Relaxed structures: Fddd TiSi2(001) on Fm-3m Li3Sb(111)

2 cells of TiSi2(001) on 2 of Li3Sb(111), with [110] along [1-10]; the film is strained by −2.9% and −3.4% in the plane and +1.6% along its normal. The learned potential PET-MAD placed the film on the substrate, for up to three pairs of terminations. DFT then relaxed up to 6 Å on each side of the interface, with the rest of the substrate held and the rest of the film rigid, and the same atoms of each slab alone.

The interface (36 Li, 12 Sb, 24 Si and 12 Ti atoms), relaxed in r2SCAN+rVV10:
84
Lattice="-2.3072 3.9962 0 -6.9215 -3.9962 0 0 0 48" pbc="T T F"
Li -2.321 3.983 6.886
Li -6.777 1.41 7.311
Li -2.482 1.225 7.419
Sb -6.995 -1.378 8.038
Sb -4.563 2.688 8.297
Li -4.654 -0.031 8.922
Li -9.218 0.004 9.324
Li -2.402 1.273 10.125
Li -6.813 1.377 10.177
Li -6.933 -1.346 10.987
Li -4.592 2.674 11.086
Sb -4.614 0 11.993
Sb 0 0 11.993
Li -4.614 -2.664 12.935
Li -2.307 1.332 12.935
Li -6.921 -1.332 13.877
Li -2.307 -1.332 13.877
Li -4.614 0 14.819
Li 0 0 14.819
Sb -4.614 -2.664 15.761
Sb -2.307 1.332 15.761
Li -6.921 -1.332 16.703
Li -2.307 -1.332 16.703
Li -4.614 0 17.645
Li 0 0 17.645
Li -4.614 -2.664 18.586
Li -2.307 1.332 18.586
Sb -6.921 -1.332 19.528
Sb -2.307 -1.332 19.528
Li -4.614 0 20.47
Li 0 0 20.47
Li -4.614 -2.664 21.412
Li -2.307 1.332 21.412
Li -6.921 -1.332 22.354
Li -2.307 -1.332 22.354
Sb -4.619 -0.003 23.205
Sb -6.916 -3.993 23.343
Li -6.894 1.347 24.231
Li -2.337 1.316 24.195
Li -7.016 -1.393 25.147
Li -2.195 -1.267 25.268
Li -4.624 -0.004 25.832
Li -6.876 -3.97 26.338
Sb -2.34 1.315 27.027
Sb -4.536 -2.616 27.078
Li -6.995 -1.381 27.977
Li -2.099 -1.21 27.97
Li -4.596 0.017 28.18
Ti -4.631 -2.658 30.144
Ti -2.341 1.319 30.151
Si -0.031 0.015 30.387
Si -4.628 2.64 30.447
Si -6.931 -1.341 30.483
Si -4.664 0.001 30.556
Si -3.512 -1.971 32.53
Si -8.096 0.625 32.514
Si -3.458 0.638 32.55
Si -1.208 2.027 32.522
Ti -5.807 -0.674 32.625
Ti -1.179 -0.663 32.576
Ti -6.954 -2.662 34.681
Si -4.637 -1.375 34.731
Si -6.965 0.048 34.729
Si -2.338 0.039 34.722
Ti -4.645 1.329 34.688
Si -2.334 2.621 34.716
Si -5.794 -1.956 36.852
Ti -8.106 -0.667 36.863
Ti -3.491 -0.667 36.863
Si -5.804 0.622 36.855
Si -1.19 0.622 36.855
Si -3.487 2.041 36.852
Ti -4.646 -2.666 38.996
Si -6.936 -1.367 39.007
Si -4.662 0.034 39.008
Si -0.048 0.034 39.008
Ti -2.338 1.331 38.996
Si -4.628 2.629 39.007
Si -5.841 -3.366 41.119
Si -8.068 -1.966 41.123
Si -3.454 -1.966 41.123
Si -3.534 0.63 41.119
Ti -5.801 -0.666 41.216
Ti -1.186 -0.666 41.216

The strained slab of Fddd TiSi2(001) alone (24 Si and 12 Ti atoms), relaxed in r2SCAN+rVV10:
36
Lattice="-2.3072 3.9962 0 -6.9215 -3.9962 0 0 0 24" pbc="T T F"
Ti -4.639 -2.663 6.54
Ti -2.332 1.333 6.54
Si -6.944 -1.352 6.612
Si -4.641 0.022 6.612
Si -0.027 0.022 6.612
Si -4.637 2.644 6.612
Si -8.096 -1.952 8.762
Si -3.481 -1.952 8.762
Ti -5.792 -0.665 8.773
Ti -1.178 -0.665 8.773
Si -8.103 0.622 8.762
Si -3.489 0.622 8.762
Ti -6.946 -2.663 10.915
Si -4.64 -1.376 10.925
Si -6.944 0.046 10.926
Si -2.33 0.046 10.926
Ti -4.639 1.333 10.915
Si -2.333 2.62 10.925
Si -5.787 -1.954 13.06
Ti -8.099 -0.666 13.071
Ti -3.485 -0.666 13.071
Si -5.797 0.624 13.063
Si -1.183 0.624 13.063
Si -3.48 2.042 13.06
Ti -4.639 -2.664 15.205
Si -6.929 -1.366 15.215
Si -4.655 0.035 15.216
Si -0.041 0.035 15.216
Ti -2.332 1.332 15.205
Si -4.622 2.63 15.215
Si -5.834 -3.365 17.327
Si -8.061 -1.965 17.331
Si -3.447 -1.965 17.331
Si -3.527 0.632 17.327
Ti -5.794 -0.665 17.424
Ti -1.179 -0.665 17.424
